Relaxed crystal structures

LiAl2VN4 (Pmn21), relaxed in r2SCAN:
{"group": "Pmn2_1", "cell": {"a": 6.35, "b": 5.404, "c": 4.981}, "sites": [["Li", "2a", 0, 0.8396, 0], ["V", "2a", 0, 0.1757, 0.5126], ["Al", "4b", 0.2532, 0.3313, 0.011], ["N", "2a", 0, 0.8467, 0.427], ["N", "2a", 0, 0.2048, 0.8721], ["N", "4b", 0.226, 0.339, 0.3891]]}

AgAlTe2 (I-42d), relaxed in PBE0:
{"group": "I-42d", "cell": {"a": 6.383, "c": 12.085}, "sites": [["Ag", "4a", 0, 0, 0], ["Al", "4b", 0, 0, 0.5], ["Te", "8d", 0.274, 0.25, 0.125]]}

Li3InAl4Te8 (P-4), relaxed in r2SCAN:
{"group": "P-4", "cell": {"a": 6.832, "c": 11.153}, "sites": [["In", "1a", 0, 0, 0], ["Li", "1d", 0.5, 0.5, 0.5], ["Li", "2g", 0, 0.5, 0.2613], ["Al", "1b", 0, 0, 0.5], ["Al", "1c", 0.5, 0.5, 0], ["Al", "2g", 0, 0.5, 0.7434], ["Te", "4h", 0.299, 0.2708, 0.1424], ["Te", "4h", 0.7849, 0.7511, 0.6221]]}

BaAl4Te7 (Pmn21), relaxed in r2SCAN:
{"group": "Pmn2_1", "cell": {"a": 16.946, "b": 7.146, "c": 6.86}, "sites": [["Ba", "2a", 0, 0.1265, 0], ["Al", "4b", 0.1211, 0.6639, 0.3104], ["Al", "4b", 0.2488, 0.177, 0.3263], ["Te", "2a", 0, 0.8511, 0.444], ["Te", "4b", 0.114, 0.3171, 0.4269], ["Te", "4b", 0.1148, 0.6941, 0.9316], ["Te", "4b", 0.2447, 0.1801, 0.9353]]}

Li3AgAl4Te8 (P-4), relaxed in r2SCAN:
{"group": "P-4", "cell": {"a": 6.386, "c": 11.892}, "sites": [["Ag", "1a", 0, 0, 0], ["Li", "1d", 0.5, 0.5, 0.5], ["Li", "2g", 0, 0.5, 0.2518], ["Al", "1b", 0, 0, 0.5], ["Al", "1c", 0.5, 0.5, 0], ["Al", "2g", 0, 0.5, 0.7493], ["Te", "4h", 0.2701, 0.2531, 0.1273], ["Te", "4h", 0.7697, 0.7501, 0.6247]]}
